Relaxed surfaces of CrTi2O6 (Pmma)

Miller indices refer to the conventional cell with roughly a = 6.4 Å, b = 2.9 Å, c = 19.3 Å. A slab's termination, or an adsorbate's site, needn't be the most stable one. Unless it was free, the lattice is the bulk crystal's, which may come from another functional.

A (001) slab (4 Cr, 24 O and 8 Ti atoms, net moment 8 μB), relaxed in RPBE:
36
Lattice="2.9678 0 0 0 6.5468 0 0 0 33.5908" pbc="T T F"
O 0 1.637 7.191
Ti 1.484 1.637 8.266
O 1.484 3.679 8.388
O 1.484 6.141 8.388
Ti 0 4.91 8.77
O 0 1.637 9.803
O 0 4.91 10.58
Ti 0 1.637 11.638
O 1.484 0.346 11.859
O 1.484 2.928 11.859
Ti 1.484 4.91 12.038
O 0 4.91 13.195
O 0 1.637 13.958
Cr 1.484 1.637 15.114
O 1.484 3.653 15.222
O 1.484 6.167 15.222
Cr 0 4.91 15.35
O 0 1.637 16.42
O 0 4.91 17.17
Cr 0 1.637 18.241
O 1.484 0.38 18.369
O 1.484 2.894 18.369
Cr 1.484 4.91 18.477
O 0 4.91 19.633
O 0 1.637 20.396
Ti 1.484 1.637 21.553
O 1.484 3.619 21.732
O 1.484 6.201 21.732
Ti 0 4.91 21.953
O 0 1.637 23.011
O 0 4.91 23.788
Ti 0 1.637 24.821
O 1.484 0.406 25.203
O 1.484 2.868 25.203
Ti 1.484 4.91 25.325
O 0 4.91 26.4

A (001) slab with O added as an adsorbate (8 Cr, 49 O and 16 Ti atoms, net moment 16 μB), relaxed in RPBE with the first 58 atoms held:
73
Lattice="5.9356 0 0 0 6.5468 0 0 0 33.5908" pbc="T T F"
O 0 1.637 5.941
O 2.968 1.637 5.941
Ti 1.484 1.637 7.016
Ti 4.452 1.637 7.016
O 1.484 3.679 7.138
O 4.452 3.679 7.138
O 1.484 6.141 7.138
O 4.452 6.141 7.138
Ti 0 4.91 7.52
Ti 2.968 4.91 7.52
O 0 1.637 8.553
O 2.968 1.637 8.553
O 0 4.91 9.33
O 2.968 4.91 9.33
Ti 0 1.637 10.388
Ti 2.968 1.637 10.388
O 1.484 0.346 10.609
O 4.452 0.346 10.609
O 1.484 2.928 10.609
O 4.452 2.928 10.609
Ti 1.484 4.91 10.788
Ti 4.452 4.91 10.788
O 0 4.91 11.945
O 2.968 4.91 11.945
O 0 1.637 12.708
O 2.968 1.637 12.708
Cr 1.484 1.637 13.864
Cr 4.452 1.637 13.864
O 1.484 3.653 13.972
O 4.452 3.653 13.972
O 1.484 6.167 13.972
O 4.452 6.167 13.972
Cr 0 4.91 14.1
Cr 2.968 4.91 14.1
O 0 1.637 15.17
O 2.968 1.637 15.17
O 0 4.91 15.92
O 2.968 4.91 15.92
Cr 0 1.637 16.991
Cr 2.968 1.637 16.991
O 1.484 0.38 17.119
O 4.452 0.38 17.119
O 1.484 2.894 17.119
O 4.452 2.894 17.119
Cr 1.484 4.91 17.227
Cr 4.452 4.91 17.227
O 0 4.91 18.383
O 2.968 4.91 18.383
O 0 1.637 19.146
O 2.968 1.637 19.146
Ti 1.484 1.637 20.303
Ti 4.452 1.637 20.303
O 1.484 3.619 20.482
O 4.452 3.619 20.482
O 1.484 6.201 20.482
O 4.452 6.201 20.482
Ti 0 4.91 20.703
Ti 2.968 4.91 20.703
O 0 1.635 21.719
O 2.968 1.634 21.692
O 0 4.911 22.585
O 2.968 4.915 22.575
Ti 0 1.641 23.525
Ti 2.968 1.636 23.504
O 1.506 2.861 23.845
O 4.43 2.861 23.845
O 1.503 0.415 23.854
O 4.432 0.415 23.854
Ti 1.474 4.912 24.1
Ti 4.462 4.912 24.1
O 2.968 4.907 25.166
O 0 4.19 25.332
O 0 5.624 25.334

A (001) slab with O added as an adsorbate (8 Cr, 49 O and 16 Ti atoms, net moment 16 μB), relaxed in RPBE with the first 58 atoms held:
73
Lattice="5.9356 0 0 0 6.5468 0 0 0 33.5908" pbc="T T F"
O 0 1.637 5.941
O 2.968 1.637 5.941
Ti 1.484 1.637 7.016
Ti 4.452 1.637 7.016
O 1.484 3.679 7.138
O 4.452 3.679 7.138
O 1.484 6.141 7.138
O 4.452 6.141 7.138
Ti 0 4.91 7.52
Ti 2.968 4.91 7.52
O 0 1.637 8.553
O 2.968 1.637 8.553
O 0 4.91 9.33
O 2.968 4.91 9.33
Ti 0 1.637 10.388
Ti 2.968 1.637 10.388
O 1.484 0.346 10.609
O 4.452 0.346 10.609
O 1.484 2.928 10.609
O 4.452 2.928 10.609
Ti 1.484 4.91 10.788
Ti 4.452 4.91 10.788
O 0 4.91 11.945
O 2.968 4.91 11.945
O 0 1.637 12.708
O 2.968 1.637 12.708
Cr 1.484 1.637 13.864
Cr 4.452 1.637 13.864
O 1.484 3.653 13.972
O 4.452 3.653 13.972
O 1.484 6.167 13.972
O 4.452 6.167 13.972
Cr 0 4.91 14.1
Cr 2.968 4.91 14.1
O 0 1.637 15.17
O 2.968 1.637 15.17
O 0 4.91 15.92
O 2.968 4.91 15.92
Cr 0 1.637 16.991
Cr 2.968 1.637 16.991
O 1.484 0.38 17.119
O 4.452 0.38 17.119
O 1.484 2.894 17.119
O 4.452 2.894 17.119
Cr 1.484 4.91 17.227
Cr 4.452 4.91 17.227
O 0 4.91 18.383
O 2.968 4.91 18.383
O 0 1.637 19.146
O 2.968 1.637 19.146
Ti 1.484 1.637 20.303
Ti 4.452 1.637 20.303
O 1.484 3.619 20.482
O 4.452 3.619 20.482
O 1.484 6.201 20.482
O 4.452 6.201 20.482
Ti 0 4.91 20.703
Ti 2.968 4.91 20.703
O 2.975 1.631 21.738
O 0.026 1.601 21.777
O 2.945 4.95 22.546
O 5.927 4.958 22.544
Ti 2.984 1.765 23.51
Ti 5.833 1.638 23.679
O 1.5 2.906 23.797
O 4.352 0.423 23.912
O 4.43 2.907 23.909
O 1.539 0.386 24.016
Ti 1.459 4.779 24.064
Ti 4.417 5.002 24.066
O 2.949 4.875 25.145
O 5.903 4.855 25.125
O 0.839 0.914 25.197

A (001) slab with Cl added as an adsorbate (1 Cl, 8 Cr, 48 O and 16 Ti atoms, net moment 15 μB), relaxed in RPBE with the first 58 atoms held:
73
Lattice="5.9356 0 0 0 6.5468 0 0 0 33.5908" pbc="T T F"
O 0 1.637 5.941
O 2.968 1.637 5.941
Ti 1.484 1.637 7.016
Ti 4.452 1.637 7.016
O 1.484 3.679 7.138
O 4.452 3.679 7.138
O 1.484 6.141 7.138
O 4.452 6.141 7.138
Ti 0 4.91 7.52
Ti 2.968 4.91 7.52
O 0 1.637 8.553
O 2.968 1.637 8.553
O 0 4.91 9.33
O 2.968 4.91 9.33
Ti 0 1.637 10.388
Ti 2.968 1.637 10.388
O 1.484 0.346 10.609
O 4.452 0.346 10.609
O 1.484 2.928 10.609
O 4.452 2.928 10.609
Ti 1.484 4.91 10.788
Ti 4.452 4.91 10.788
O 0 4.91 11.945
O 2.968 4.91 11.945
O 0 1.637 12.708
O 2.968 1.637 12.708
Cr 1.484 1.637 13.864
Cr 4.452 1.637 13.864
O 1.484 3.653 13.972
O 4.452 3.653 13.972
O 1.484 6.167 13.972
O 4.452 6.167 13.972
Cr 0 4.91 14.1
Cr 2.968 4.91 14.1
O 0 1.637 15.17
O 2.968 1.637 15.17
O 0 4.91 15.92
O 2.968 4.91 15.92
Cr 0 1.637 16.991
Cr 2.968 1.637 16.991
O 1.484 0.38 17.119
O 4.452 0.38 17.119
O 1.484 2.894 17.119
O 4.452 2.894 17.119
Cr 1.484 4.91 17.227
Cr 4.452 4.91 17.227
O 0 4.91 18.383
O 2.968 4.91 18.383
O 0 1.637 19.146
O 2.968 1.637 19.146
Ti 1.484 1.637 20.303
Ti 4.452 1.637 20.303
O 1.484 3.619 20.482
O 4.452 3.619 20.482
O 1.484 6.201 20.482
O 4.452 6.201 20.482
Ti 0 4.91 20.703
Ti 2.968 4.91 20.703
O 0 1.637 21.637
O 2.968 1.637 21.717
O 0 4.91 22.514
O 2.968 4.91 22.514
Ti 2.968 1.637 23.519
O 1.503 0.397 23.937
O 4.433 0.397 23.937
O 1.503 2.876 23.937
O 4.433 2.876 23.937
Ti 1.485 4.91 24.065
Ti 4.451 4.91 24.065
Ti 0 1.637 24.269
O 0 4.91 25.128
O 2.968 4.91 25.133
Cl 0 1.637 26.49

A (001) slab (8 Cr, 48 O and 16 Ti atoms, net moment 16 μB), relaxed in RPBE with the first 58 atoms held:
72
Lattice="5.9356 0 0 0 6.5468 0 0 0 33.5908" pbc="T T F"
O 0 1.637 5.941
O 2.968 1.637 5.941
Ti 1.484 1.637 7.016
Ti 4.452 1.637 7.016
O 1.484 3.679 7.138
O 4.452 3.679 7.138
O 1.484 6.141 7.138
O 4.452 6.141 7.138
Ti 0 4.91 7.52
Ti 2.968 4.91 7.52
O 0 1.637 8.553
O 2.968 1.637 8.553
O 0 4.91 9.33
O 2.968 4.91 9.33
Ti 0 1.637 10.388
Ti 2.968 1.637 10.388
O 1.484 0.346 10.609
O 4.452 0.346 10.609
O 1.484 2.928 10.609
O 4.452 2.928 10.609
Ti 1.484 4.91 10.788
Ti 4.452 4.91 10.788
O 0 4.91 11.945
O 2.968 4.91 11.945
O 0 1.637 12.708
O 2.968 1.637 12.708
Cr 1.484 1.637 13.864
Cr 4.452 1.637 13.864
O 1.484 3.653 13.972
O 4.452 3.653 13.972
O 1.484 6.167 13.972
O 4.452 6.167 13.972
Cr 0 4.91 14.1
Cr 2.968 4.91 14.1
O 0 1.637 15.17
O 2.968 1.637 15.17
O 0 4.91 15.92
O 2.968 4.91 15.92
Cr 0 1.637 16.991
Cr 2.968 1.637 16.991
O 1.484 0.38 17.119
O 4.452 0.38 17.119
O 1.484 2.894 17.119
O 4.452 2.894 17.119
Cr 1.484 4.91 17.227
Cr 4.452 4.91 17.227
O 0 4.91 18.383
O 2.968 4.91 18.383
O 0 1.637 19.146
O 2.968 1.637 19.146
Ti 1.484 1.637 20.303
Ti 4.452 1.637 20.303
O 1.484 3.619 20.482
O 4.452 3.619 20.482
O 1.484 6.201 20.482
O 4.452 6.201 20.482
Ti 0 4.91 20.703
Ti 2.968 4.91 20.703
O 0 1.637 21.76
O 2.968 1.637 21.76
O 0 4.91 22.538
O 2.968 4.91 22.538
Ti 0 1.637 23.57
Ti 2.968 1.637 23.57
O 1.484 0.406 23.952
O 4.452 0.406 23.952
O 1.484 2.867 23.952
O 4.452 2.867 23.952
Ti 1.484 4.91 24.075
Ti 4.452 4.91 24.075
O 0 4.91 25.15
O 2.968 4.91 25.151
